Relaxed structures from a DFT study of Cl on O's site in amorphous In-Ga oxide (In:Ga = 1:2)

They can include metastable forms and reference structures, such as a clean host or a free molecule. Learned potentials proposed many of the starting structures, and made any amorphous part.

A periodic cell (ClGa48In24O107, charge +1), relaxed in r2SCAN:
180
Lattice="13.0232 0 0 0 13.0232 0 0 0 13.0232" pbc="T T T"
In 10.22 5.206 0.015
O 10.909 7.184 0.008
O 2.376 10.436 0.03
O 0.521 7.153 0.171
O 9.639 9.982 0.512
Ga 11.341 10.641 0.451
O 9.337 3.363 0.586
Ga 9.378 8.092 0.613
Ga 2.691 12.284 0.615
O 2.978 1.144 0.673
O 0.527 2.227 0.665
O 12.052 4.362 0.719
O 8.533 6.306 0.722
Ga 7.515 3.479 0.983
In 2.218 8.433 1.049
O 9.056 12.496 1.019
In 3.534 4.827 1.218
O 6.914 9.551 1.242
O 11.126 1.309 1.303
O 6.771 1.79 1.264
Ga 0.491 5.651 1.266
In 5.066 10.663 1.338
O 0.974 12.67 1.538
In 5.866 7.607 1.65
Ga 8.186 10.923 1.685
O 6.594 12.156 1.924
Ga 11.991 2.913 2.036
O 5.218 5.64 2.045
O 4.193 8.8 2.008
Ga 1.703 1.614 2.099
O 2.163 6.232 2.115
O 11.636 11.069 2.194
O 3.545 11.754 2.162
O 9.438 8.336 2.487
O 2.732 3.466 2.662
O 7.703 4.087 2.739
In 10.157 12.959 2.729
O 1.664 9.329 2.801
Ga 6.802 0.758 2.888
O 12.861 5.207 3.003
In 0.602 11.149 3.004
O 10.025 5.657 3.133
O 0.241 2.211 3.162
O 6.999 6.967 3.284
O 8.99 11.053 3.436
O 2.754 1.007 3.501
O 10.761 2.94 3.516
Ga 6.258 5.055 3.461
Ga 8.819 6.999 3.528
In 10.681 9.61 3.55
O 8.464 0.918 3.696
Ga 3.934 2.365 3.74
Ga 9.307 4.009 3.715
In 1.72 5.044 3.932
Ga 3.256 9.181 3.932
Ga 3.473 12.346 3.947
O 5.308 0.902 3.955
Ga 11.612 6.145 3.98
O 11.933 7.923 3.967
O 5.22 3.63 4.061
O 4.35 10.664 4.311
O 11.318 0.029 4.464
O 1.769 11.808 4.504
O 12.414 10.343 4.619
O 4.326 7.847 4.811
In 12.243 1.982 4.956
In 6.367 7.655 5.244
Ga 0.216 8.603 5.197
O 8.762 4.368 5.419
O 3.087 5.238 5.429
O 6.249 5.486 5.373
O 0.842 6.628 5.428
O 8.7 7.241 5.351
O 2.014 8.987 5.383
O 6.606 9.699 5.468
O 0.547 3.869 5.569
In 8.212 10.927 5.618
In 9.006 1.208 5.706
O 3.579 2.542 5.687
Ga 4.659 4.412 5.722
O 10.101 9.895 5.655
Ga 11.374 11.601 5.691
O 11.203 5.651 5.773
Ga 5.126 10.904 5.966
In 5.304 1.199 6.128
O 3.812 12.54 6.054
O 0.798 1.317 6.179
O 7.267 2.139 6.241
O 6.467 12.301 6.231
In 2.882 7.221 6.258
Ga 1.862 2.771 6.392
Ga 12.906 5.391 6.437
In 1.699 12.509 6.422
O 10.718 2.117 6.453
Ga 9.44 5.941 6.521
O 9.614 12.337 6.482
Ga 7.296 3.98 6.607
O 12.394 8.465 6.943
O 12.782 11.689 6.865
Ga 10.597 8.868 7.119
O 5.468 3.771 7.269
O 4.838 9.937 7.635
O 4.108 6.16 7.662
O 8.464 4.887 7.838
Cl 6.918 7.56 7.756
O 9.848 7.373 7.899
O 7.797 10.924 7.936
O 2.127 3.296 8.107
O 2.225 8.32 8.064
O 5.448 0.862 8.187
Ga 10.997 1.861 8.236
O 0.154 5.661 8.203
Ga 6.712 12.537 8.182
O 10.523 10.298 8.302
Ga 9.475 11.922 8.541
In 0.325 7.725 8.62
Ga 12.665 12.133 8.616
O 1.302 12.941 8.656
O 11.108 0.083 8.77
O 8.248 0.36 8.824
In 3.882 4.278 8.756
Ga 3.466 9.38 8.806
Ga 6.407 9.972 8.772
O 12.305 3.016 8.885
Ga 5.243 6.73 8.948
Ga 0.833 4.155 9.244
O 9.747 2.627 9.434
O 5.754 11.533 9.648
Ga 8.568 4.56 9.691
O 4.623 8.229 9.802
O 12.801 10.702 9.797
Ga 5.058 1.173 9.892
O 2.31 5.107 9.941
In 9.009 7.837 9.881
O 7.286 3.31 10.119
O 5.221 5.388 10.136
O 7.369 9.163 10.056
Ga 11.058 10.189 10.101
Ga 8.162 1.642 10.197
O 3.005 10.505 10.185
Ga 1.783 0.586 10.261
O 4.465 2.865 10.276
Ga 11.268 3.526 10.378
O 7.879 6.182 10.391
O 9.663 11.324 10.434
O 10.93 8.415 10.506
O 3.602 0.3 10.617
O 0.564 7.846 10.651
O 12.858 4.59 10.906
O 10.039 4.793 10.917
O 1.469 2.314 10.951
Ga 4.46 11.407 11.018
O 6.463 1.034 11.058
Ga 5.779 3.975 11.226
In 1.186 10.474 11.357
In 1.693 6.215 11.501
Ga 4.623 8.111 11.653
O 1.144 12.596 11.684
O 8.997 0.973 11.779
O 11.631 2.304 11.793
Ga 7.192 9.697 11.873
Ga 12.197 7.94 11.97
O 5.286 9.8 11.979
In 3.245 2.324 12.054
O 8.31 8.223 12.092
Ga 9.352 12.141 12.099
Ga 7.449 6.345 12.212
O 7.587 11.451 12.227
Ga 0.304 3.396 12.274
O 3.091 7.507 12.38
O 11.255 12.142 12.408
O 7.007 4.482 12.548
O 12.556 9.68 12.517
O 5.834 7.129 12.619
O 4.473 3.801 12.698
O 4.635 12.148 12.738
In 6.55 0.148 12.938
Ga 10.134 1.91 12.858
In 12.749 0.417 13.001
O 1.649 4.636 13.008

A periodic cell (ClGa48In24O107, charge +1), relaxed in HSE06:
180
Lattice="13.0232 0 0 0 13.0232 0 0 0 13.0232" pbc="T T T"
In 12.757 0.422 0.003
O 2.362 10.476 0.019
O 0.537 7.18 0.186
Ga 11.352 10.628 0.449
O 9.652 9.97 0.505
O 9.339 3.369 0.561
Ga 9.397 8.08 0.6
O 2.961 1.133 0.666
O 0.529 2.228 0.672
O 12.054 4.367 0.736
O 8.568 6.291 0.694
Ga 2.697 12.283 0.659
Ga 7.529 3.482 0.978
In 2.225 8.467 1.024
O 9.076 12.476 1.032
In 3.529 4.804 1.229
O 11.12 1.315 1.317
O 6.796 1.785 1.253
Ga 0.497 5.67 1.271
O 6.91 9.564 1.256
In 5.092 10.68 1.355
O 0.973 12.655 1.548
In 5.843 7.616 1.635
Ga 8.201 10.911 1.686
O 6.612 12.168 1.921
Ga 11.978 2.918 2.042
O 5.204 5.652 2.031
O 4.194 8.82 1.976
Ga 1.71 1.638 2.109
O 2.172 6.205 2.123
O 11.65 11.023 2.194
O 3.577 11.758 2.18
O 9.461 8.326 2.476
O 2.728 3.45 2.665
O 7.698 4.097 2.732
In 10.151 12.953 2.734
O 1.681 9.35 2.776
Ga 6.813 0.766 2.882
O 12.863 5.243 3.011
In 0.588 11.138 3.016
O 0.231 2.216 3.162
O 10.007 5.664 3.164
O 6.991 6.999 3.252
Ga 6.246 5.071 3.442
O 8.996 11.04 3.44
O 2.774 1.005 3.491
O 10.757 2.962 3.526
Ga 8.804 7.013 3.519
In 10.678 9.603 3.557
O 8.473 0.915 3.699
Ga 9.292 4.019 3.728
Ga 3.945 2.363 3.758
In 1.713 5.048 3.93
Ga 3.233 9.186 3.937
O 5.337 0.93 3.965
O 5.21 3.647 4.05
Ga 11.597 6.146 3.992
O 11.914 7.922 4
Ga 3.452 12.338 3.965
O 4.324 10.658 4.336
O 11.317 0.024 4.454
O 1.746 11.816 4.505
O 12.4 10.338 4.628
O 4.306 7.866 4.812
In 12.243 1.975 4.95
In 6.349 7.666 5.217
Ga 0.191 8.594 5.225
O 6.212 5.537 5.32
O 8.676 7.235 5.341
O 8.724 4.364 5.429
O 3.083 5.235 5.413
O 1.986 8.966 5.368
O 0.833 6.621 5.455
O 6.606 9.698 5.467
O 0.551 3.869 5.563
In 8.214 10.908 5.632
In 9.009 1.19 5.701
O 3.594 2.54 5.697
Ga 4.674 4.44 5.707
O 10.095 9.887 5.662
Ga 11.368 11.601 5.689
O 11.186 5.644 5.782
Ga 5.126 10.895 5.973
O 3.795 12.549 6.042
In 5.303 1.178 6.128
O 0.808 1.334 6.162
In 2.873 7.214 6.243
O 6.453 12.284 6.244
O 7.28 2.101 6.275
O 10.718 2.093 6.443
Ga 1.873 2.784 6.388
Ga 12.892 5.373 6.434
In 1.688 12.529 6.415
Ga 9.415 5.946 6.519
O 9.603 12.327 6.465
Ga 7.315 3.931 6.651
O 12.781 11.708 6.855
O 12.388 8.46 6.973
Ga 10.594 8.871 7.133
O 5.489 3.808 7.251
O 4.838 9.947 7.648
O 4.074 6.149 7.662
Cl 6.892 7.55 7.746
O 8.477 4.87 7.851
O 9.814 7.388 7.893
O 7.798 10.928 7.939
O 2.131 3.305 8.105
O 2.233 8.329 8.053
O 5.445 0.858 8.187
Ga 10.998 1.858 8.229
O 0.147 5.64 8.195
Ga 6.714 12.538 8.186
O 10.523 10.307 8.302
In 0.356 7.686 8.604
Ga 9.48 11.925 8.552
Ga 12.668 12.132 8.608
O 1.301 12.947 8.648
O 11.112 0.079 8.746
O 8.246 0.351 8.837
In 3.877 4.275 8.761
Ga 3.466 9.384 8.813
Ga 6.412 9.978 8.775
O 12.31 2.998 8.886
Ga 5.217 6.727 8.93
Ga 0.834 4.155 9.248
O 9.757 2.608 9.438
Ga 8.579 4.555 9.706
O 5.752 11.534 9.65
O 4.614 8.22 9.798
O 12.805 10.705 9.788
Ga 5.064 1.164 9.894
O 2.307 5.115 9.942
In 9.003 7.835 9.879
O 7.381 9.165 10.049
O 7.306 3.304 10.145
O 5.231 5.378 10.11
Ga 11.066 10.187 10.095
Ga 1.777 0.608 10.248
Ga 8.172 1.633 10.209
O 3.007 10.507 10.195
O 4.482 2.861 10.27
Ga 11.281 3.5 10.38
O 7.908 6.177 10.408
O 9.693 11.34 10.441
O 10.902 8.427 10.511
O 3.596 0.317 10.629
O 0.527 7.765 10.629
O 12.861 4.563 10.905
O 10.057 4.77 10.911
O 1.494 2.327 10.959
Ga 4.469 11.398 11.03
O 6.467 1.024 11.06
Ga 5.775 3.979 11.225
In 1.178 10.541 11.354
In 1.703 6.214 11.51
Ga 4.63 8.115 11.647
O 1.091 12.633 11.645
O 9.005 0.966 11.791
O 11.638 2.3 11.808
Ga 7.203 9.703 11.866
In 3.266 2.289 12.048
Ga 12.203 7.94 11.954
O 5.302 9.798 11.96
O 8.296 8.224 12.104
Ga 9.37 12.138 12.108
Ga 7.451 6.345 12.219
O 7.608 11.45 12.233
Ga 0.32 3.395 12.281
O 3.08 7.542 12.357
O 11.265 12.15 12.445
O 12.557 9.688 12.475
O 6.98 4.488 12.56
O 5.834 7.133 12.615
O 4.443 3.796 12.689
O 4.66 12.14 12.745
In 6.566 0.141 12.935
Ga 10.142 1.908 12.863
O 1.638 4.656 13.01
In 10.241 5.198 13.01
O 10.924 7.176 13.008

A periodic cell (ClGa48In24O107, charge -1), relaxed in r2SCAN:
180
Lattice="13.0232 0 0 0 13.0232 0 0 0 13.0232" pbc="T T T"
In 10.174 5.275 0.009
O 0.477 7.1 0.127
O 10.894 7.251 0.052
O 9.299 3.392 0.538
O 9.666 10.018 0.526
Ga 11.407 10.587 0.519
O 11.995 4.38 0.646
O 8.461 6.386 0.643
Ga 9.332 8.152 0.556
O 2.967 1.263 0.732
O 0.502 2.264 0.659
Ga 2.785 12.454 0.815
Ga 7.464 3.461 0.923
O 9.011 12.503 1.027
In 3.514 4.76 1.12
O 11.123 1.345 1.243
Ga 0.442 5.584 1.181
In 2.172 8.165 1.18
O 6.919 9.582 1.202
O 6.715 1.796 1.286
In 5.083 10.713 1.474
O 0.957 12.658 1.523
In 5.835 7.61 1.586
Ga 8.21 10.925 1.735
Ga 11.97 2.962 1.992
O 5.129 5.66 1.984
Ga 1.681 1.732 2.111
O 2.122 6.188 2.091
O 4.184 8.802 2.082
O 6.638 12.117 2.083
O 11.629 11.04 2.278
O 3.516 11.723 2.31
O 9.391 8.374 2.475
O 2.704 3.46 2.618
O 7.614 4.145 2.641
In 10.132 0.018 2.679
O 1.678 9.407 2.678
Ga 6.742 0.78 2.936
O 12.848 5.108 2.907
O 9.918 5.61 3.003
O 0.211 2.267 3.143
In 0.563 11.152 3.059
O 6.949 7.005 3.209
O 10.731 3.014 3.425
Ga 6.165 5.077 3.407
Ga 8.767 6.985 3.441
O 2.695 1.013 3.503
O 9.024 11.046 3.476
O 8.422 1.101 3.58
Ga 9.194 3.942 3.599
In 10.652 9.573 3.649
Ga 3.901 2.363 3.739
Ga 11.536 6.011 3.826
O 11.894 7.788 3.838
In 1.667 4.967 3.905
Ga 3.313 9.191 3.926
O 5.242 0.925 3.996
O 5.206 3.602 4.013
Ga 3.462 12.378 4.076
O 4.349 10.675 4.436
O 11.035 0.331 4.464
O 1.748 11.751 4.542
O 12.404 10.149 4.699
In 12.231 2.03 4.936
O 4.396 7.943 4.919
Ga 0.217 8.368 5.072
O 3.157 5.299 5.217
O 1.994 8.818 5.203
O 6.17 5.525 5.256
O 8.651 7.038 5.286
In 6.421 7.605 5.261
O 8.653 4.104 5.352
O 0.778 6.526 5.392
In 9.314 1.216 5.481
O 11.187 5.29 5.507
In 8.277 10.953 5.538
O 0.581 3.84 5.552
O 6.723 9.63 5.55
O 3.506 2.601 5.66
Ga 4.688 4.452 5.701
O 9.97 9.609 5.825
O 6.457 12.267 5.944
Ga 5.268 10.799 6.023
O 3.723 12.671 6.049
In 5.16 1.228 6.194
O 0.74 1.284 6.152
In 2.903 7.148 6.205
O 7.479 1.755 6.449
Ga 1.817 2.71 6.401
Ga 12.793 5.321 6.391
Ga 9.474 5.68 6.377
In 1.67 12.505 6.447
O 10.786 2.284 6.5
Ga 11.738 10.304 6.488
O 9.161 12.504 6.645
Ga 7.41 3.612 6.727
O 12.478 8.602 6.867
O 12.927 11.574 7
O 5.547 3.488 7.073
Ga 7.295 0.022 7.525
Ga 9.724 8.541 7.472
O 4.091 5.874 7.562
O 10.307 6.82 7.578
O 8.468 4.728 7.785
Cl 6.742 7.466 7.789
O 4.821 10.164 7.798
O 2.265 8.266 7.952
O 2.122 3.197 8.118
O 0.214 5.657 8.111
O 10.638 10.432 8.12
O 7.671 11.186 8.113
O 5.62 0.659 8.161
Ga 11.026 1.917 8.258
In 0.301 7.735 8.525
O 1.35 0.029 8.611
Ga 9.502 12.012 8.594
Ga 12.733 12.211 8.697
O 11.17 0.134 8.753
In 3.916 4.052 8.772
Ga 3.435 9.356 8.807
O 12.367 3.06 8.894
Ga 5.075 6.607 8.926
O 8.394 0.491 8.964
Ga 6.24 10.601 9.056
Ga 0.87 4.191 9.201
O 9.839 2.707 9.478
Ga 8.617 4.698 9.659
O 12.8 10.646 9.721
O 4.321 8.005 9.832
Ga 5.19 0.688 9.936
O 2.37 5.098 9.89
In 8.691 8.212 9.89
O 5.256 5.211 10.037
Ga 11.057 10.13 9.954
O 4.594 2.606 10.147
O 7.389 3.373 10.061
Ga 1.725 0.718 10.223
O 6.822 9.306 10.187
O 2.871 10.41 10.179
O 5.406 11.797 10.173
Ga 8.223 1.729 10.276
O 7.88 6.289 10.348
Ga 11.303 3.628 10.364
O 9.704 11.289 10.392
O 0.516 7.788 10.573
O 10.901 8.467 10.601
O 3.466 0.322 10.801
O 12.909 4.652 10.886
O 10.054 4.871 10.928
O 1.546 2.42 10.962
Ga 5.838 3.79 11.127
O 6.501 1.217 11.188
In 1.086 10.625 11.334
O 0.696 12.728 11.348
In 1.662 6.21 11.425
Ga 4.082 11.343 11.435
Ga 4.54 8.111 11.644
O 11.671 2.363 11.749
O 9.078 0.946 11.79
Ga 12.183 7.975 11.944
In 3.397 2.185 11.966
O 8.228 8.354 12.045
Ga 6.985 9.752 12.018
Ga 7.392 6.328 12.132
Ga 9.396 12.079 12.1
Ga 0.367 3.373 12.2
O 5.062 9.777 12.236
O 7.611 11.465 12.206
O 3.037 7.475 12.444
O 6.982 4.465 12.485
O 11.253 12.077 12.488
O 4.486 3.758 12.597
O 5.797 7.137 12.564
O 12.723 9.659 12.655
O 2.594 10.982 12.708
Ga 10.172 1.986 12.8
In 6.667 0.158 12.971
In 12.729 0.433 13.008
O 1.652 4.639 12.978
O 4.769 12.279 12.988

A periodic cell (ClGa48In24O107, charge -1), relaxed in HSE06:
180
Lattice="13.0232 0 0 0 13.0232 0 0 0 13.0232" pbc="T T T"
In 12.736 0.422 0.014
O 10.913 7.241 0.035
O 0.489 7.105 0.135
O 9.301 3.399 0.496
Ga 9.356 8.141 0.544
O 9.676 10.008 0.523
Ga 11.414 10.575 0.522
O 8.497 6.371 0.616
O 2.94 1.256 0.722
O 0.491 2.259 0.658
O 11.989 4.384 0.663
Ga 2.77 12.451 0.849
Ga 7.481 3.459 0.915
O 9.034 12.484 1.042
In 3.512 4.744 1.125
O 11.114 1.35 1.24
Ga 0.44 5.583 1.18
In 2.182 8.141 1.194
O 6.915 9.593 1.203
O 6.747 1.784 1.273
In 5.094 10.731 1.466
O 0.947 12.624 1.53
In 5.821 7.625 1.584
Ga 8.219 10.919 1.736
Ga 11.954 2.96 1.987
O 5.116 5.676 1.963
Ga 1.682 1.765 2.111
O 2.132 6.178 2.086
O 4.197 8.819 2.092
O 6.649 12.118 2.082
O 11.645 10.984 2.284
O 3.546 11.732 2.327
O 9.412 8.365 2.466
O 2.69 3.466 2.619
O 7.616 4.142 2.634
In 10.119 0.037 2.679
O 1.707 9.416 2.658
Ga 6.746 0.777 2.931
O 12.86 5.137 2.913
O 9.914 5.612 3.023
O 0.196 2.269 3.135
In 0.559 11.121 3.065
O 6.947 7.013 3.182
O 10.719 3.02 3.419
Ga 6.157 5.082 3.375
Ga 8.761 6.988 3.425
O 2.706 1.016 3.476
O 9.026 11.022 3.482
O 8.421 1.08 3.593
Ga 9.189 3.954 3.61
Ga 3.901 2.36 3.741
In 10.655 9.56 3.658
Ga 11.533 6.008 3.834
In 1.669 4.986 3.909
O 11.885 7.782 3.864
Ga 3.319 9.199 3.928
O 5.265 0.955 4.008
O 5.179 3.623 3.971
Ga 3.435 12.381 4.097
O 11.031 0.341 4.446
O 4.313 10.686 4.492
O 1.716 11.768 4.537
O 12.396 10.13 4.717
In 12.225 2.031 4.925
O 4.412 7.978 4.949
Ga 0.209 8.354 5.092
O 3.163 5.32 5.207
O 6.146 5.535 5.213
In 6.429 7.59 5.246
O 1.99 8.783 5.176
O 8.63 7.028 5.265
O 8.64 4.113 5.356
O 0.776 6.519 5.405
In 9.317 1.188 5.485
O 0.587 3.846 5.54
O 11.182 5.286 5.511
O 6.75 9.608 5.543
In 8.287 10.941 5.528
O 3.503 2.624 5.648
Ga 4.689 4.444 5.673
O 9.966 9.601 5.846
Ga 5.303 10.74 6.029
O 6.44 12.237 5.958
O 3.663 12.749 6.033
O 0.73 1.306 6.143
In 5.149 1.224 6.193
In 2.922 7.153 6.199
O 7.491 1.736 6.446
Ga 1.818 2.722 6.394
Ga 12.789 5.312 6.385
Ga 9.457 5.684 6.369
In 1.637 12.527 6.438
O 10.783 2.261 6.488
Ga 11.742 10.284 6.506
O 9.146 12.483 6.634
Ga 7.42 3.587 6.731
O 12.499 8.595 6.893
O 5.559 3.484 7.034
O 12.936 11.555 7.01
Ga 7.288 0.011 7.52
Ga 9.706 8.544 7.498
O 4.085 5.87 7.574
O 10.279 6.827 7.555
O 8.464 4.711 7.79
Cl 6.738 7.455 7.782
O 4.831 10.158 7.809
O 2.288 8.266 7.944
O 2.118 3.221 8.108
O 0.2 5.65 8.104
O 10.644 10.437 8.129
O 7.669 11.194 8.132
O 5.619 0.665 8.152
Ga 11.023 1.917 8.251
In 0.342 7.709 8.519
O 1.326 0.046 8.616
Ga 9.497 12.014 8.598
O 11.166 0.133 8.725
Ga 12.724 12.209 8.694
In 3.896 4.064 8.789
Ga 3.442 9.357 8.819
O 8.395 0.497 8.948
O 12.361 3.06 8.886
Ga 5.073 6.607 8.925
Ga 6.244 10.603 9.073
Ga 0.859 4.199 9.198
O 9.845 2.691 9.48
Ga 8.61 4.703 9.661
O 12.794 10.673 9.747
O 4.333 8.007 9.837
Ga 5.189 0.69 9.926
O 2.354 5.108 9.895
In 8.683 8.217 9.907
O 5.251 5.208 10.033
Ga 11.058 10.138 9.958
O 4.598 2.614 10.145
O 7.405 3.374 10.098
Ga 1.718 0.721 10.227
O 6.827 9.318 10.207
O 2.866 10.4 10.192
O 5.389 11.799 10.168
Ga 8.228 1.72 10.272
Ga 11.304 3.617 10.357
O 7.885 6.291 10.363
O 9.722 11.311 10.397
O 0.501 7.742 10.56
O 10.896 8.49 10.62
O 3.466 0.333 10.788
O 12.909 4.635 10.886
O 10.064 4.872 10.903
O 1.561 2.418 10.97
Ga 5.832 3.795 11.129
O 6.504 1.2 11.173
In 1.087 10.661 11.345
In 1.664 6.207 11.44
Ga 4.082 11.352 11.444
O 0.698 12.748 11.369
Ga 4.54 8.122 11.649
O 11.671 2.371 11.749
O 9.079 0.941 11.794
Ga 12.193 7.983 11.933
In 3.402 2.166 11.965
Ga 6.99 9.755 12.038
Ga 7.389 6.326 12.142
O 8.23 8.355 12.054
Ga 9.407 12.079 12.108
Ga 0.375 3.362 12.194
O 5.063 9.785 12.241
O 7.623 11.467 12.224
O 3.035 7.488 12.442
O 6.951 4.473 12.502
O 11.26 12.079 12.516
O 4.466 3.744 12.599
O 5.807 7.162 12.57
O 12.731 9.666 12.637
O 2.6 11.017 12.702
Ga 10.178 1.984 12.788
In 6.667 0.158 12.957
O 1.644 4.641 12.981
In 10.193 5.271 12.992
O 4.783 12.286 12.991

A periodic cell (Ga48In24O108), relaxed in r2SCAN:
180
Lattice="13.0232 0 0 0 13.0232 0 0 0 13.0232" pbc="T T T"
In 6.569 0.117 0.032
O 0.393 7.119 0.122
O 4.716 12.088 0.058
In 10.135 5.288 0.161
Ga 11.332 10.641 0.509
O 2.94 1.148 0.648
Ga 9.238 8.2 0.592
O 9.591 10.06 0.598
O 0.529 2.278 0.695
O 9.268 3.404 0.698
Ga 2.724 12.332 0.749
O 11.996 4.411 0.753
O 8.397 6.402 0.755
Ga 7.395 3.558 0.928
In 3.565 4.827 1.13
O 8.929 12.587 1.068
O 6.658 1.878 1.227
Ga 0.427 5.626 1.208
In 2.111 8.208 1.229
O 11.128 1.392 1.305
O 0.909 12.584 1.447
In 5.918 7.64 1.62
O 6.802 9.641 1.626
In 5.079 10.793 1.813
Ga 8.149 10.996 1.778
Ga 12.056 2.938 2.027
O 5.16 5.731 2.038
Ga 1.782 1.74 2.093
O 2.157 6.216 2.104
O 4.091 8.729 2.203
O 6.588 12.317 2.176
O 11.56 11.146 2.272
O 3.208 11.476 2.322
O 9.384 8.367 2.502
O 2.734 3.473 2.61
O 0.784 9.042 2.577
In 10.126 0.053 2.697
O 7.493 4.125 2.704
Ga 6.824 1.039 2.93
O 12.893 5.316 2.995
O 9.823 5.517 3.005
In 0.551 11.139 2.988
O 0.318 2.237 3.179
O 2.946 0.967 3.348
Ga 8.731 6.942 3.4
O 6.907 7.007 3.429
O 8.536 1.552 3.505
O 10.918 3.243 3.524
Ga 9.123 3.708 3.528
Ga 6.169 5.184 3.53
O 8.989 11.18 3.504
In 10.615 9.688 3.563
Ga 3.943 2.474 3.814
In 1.749 5.014 3.908
Ga 11.399 5.834 3.891
O 5.462 1.349 4.084
Ga 3.826 8.971 4.073
Ga 3.317 12.288 4.057
O 4.93 4.002 4.174
O 11.492 7.688 4.277
O 4.531 10.683 4.317
Ga 0.412 8.418 4.43
O 10.974 0.444 4.488
O 1.6 11.852 4.543
O 12.463 10.067 4.66
O 2.211 8.791 4.905
In 12.254 2.062 4.956
O 4.638 7.781 5.218
O 0.792 6.715 5.304
O 8.888 7.015 5.3
O 8.728 3.985 5.358
In 9.294 1.406 5.532
O 0.558 3.928 5.535
O 2.974 5.279 5.52
O 3.395 2.445 5.647
O 6.447 5.419 5.559
O 6.775 9.647 5.637
In 8.312 10.997 5.642
O 10.034 9.662 5.659
O 11.169 5.515 5.76
In 6.677 7.571 5.795
Ga 4.685 4.747 5.932
O 6.469 12.357 5.884
Ga 5.316 10.899 6.01
O 3.739 12.552 5.979
Ga 10.527 7.85 6.112
In 5.099 1.264 6.221
O 0.713 1.359 6.253
In 2.856 7.225 6.296
Ga 1.798 2.809 6.437
Ga 12.924 5.457 6.365
O 7.404 1.84 6.462
O 10.83 2.391 6.537
Ga 9.37 5.462 6.491
Ga 11.717 10.308 6.489
In 1.659 12.573 6.483
O 9.156 12.655 6.615
Ga 7.232 3.71 6.657
O 12.152 8.513 6.942
O 12.965 11.511 7.005
O 5.386 3.479 7.142
Ga 7.294 0.117 7.489
O 4.315 6.004 7.552
O 9.873 6.988 7.659
O 4.847 10.137 7.737
O 8.378 4.64 7.847
O 6.927 7.422 7.899
O 2.186 8.391 7.928
O 7.684 11.283 8.005
O 2.126 3.373 8.121
O 0.228 5.802 8.104
O 10.562 10.615 8.062
O 5.57 0.6 8.16
Ga 11.061 2.017 8.289
In 0.218 7.886 8.556
Ga 9.531 12.14 8.573
O 1.338 13.001 8.642
Ga 12.691 12.174 8.695
O 11.21 0.231 8.762
Ga 5.537 6.697 8.818
Ga 3.508 9.315 8.813
In 3.921 4.203 8.856
Ga 6.305 10.559 8.923
O 8.387 0.573 8.951
O 12.382 3.158 8.952
Ga 0.858 4.313 9.206
In 8.667 7.822 9.224
O 9.847 2.808 9.511
O 4.531 8.014 9.743
O 12.705 10.569 9.685
Ga 8.657 4.536 9.758
Ga 10.894 10.117 9.843
Ga 5.17 0.577 9.935
O 2.344 5.225 9.925
O 7.263 9.322 9.9
O 5.323 5.319 10.026
O 7.345 3.313 10.143
O 4.601 2.656 10.181
O 2.869 10.338 10.174
O 5.441 11.645 10.159
Ga 1.742 0.658 10.261
O 7.938 6.222 10.345
O 10.64 8.39 10.306
Ga 8.123 1.672 10.352
O 9.683 11.39 10.398
Ga 11.328 3.648 10.463
O 0.385 7.838 10.588
O 3.498 0.263 10.807
O 12.933 4.68 10.947
O 1.572 2.37 11.005
Ga 5.814 3.892 11.146
O 10.049 4.825 11.091
O 6.453 1.057 11.204
In 1.035 10.536 11.285
O 0.698 12.655 11.361
In 1.583 6.279 11.484
Ga 4.12 11.149 11.462
Ga 4.547 7.994 11.6
Ga 7.069 9.79 11.69
O 9.066 1.012 11.832
O 11.684 2.366 11.826
Ga 11.997 7.979 11.845
In 3.461 2.167 11.957
O 5.214 9.654 12.048
Ga 7.401 6.432 12.141
Ga 9.349 12.147 12.11
Ga 0.45 3.379 12.222
O 8.011 8.329 12.222
O 7.597 11.43 12.302
O 2.959 7.61 12.413
O 7.017 4.534 12.465
O 12.489 9.676 12.498
O 11.179 12.17 12.549
O 4.503 3.773 12.633
O 5.687 6.991 12.622
O 2.542 10.795 12.704
Ga 10.149 2.04 12.875
In 12.717 0.473 12.975
O 1.667 4.675 13.021
O 10.761 7.295 12.997
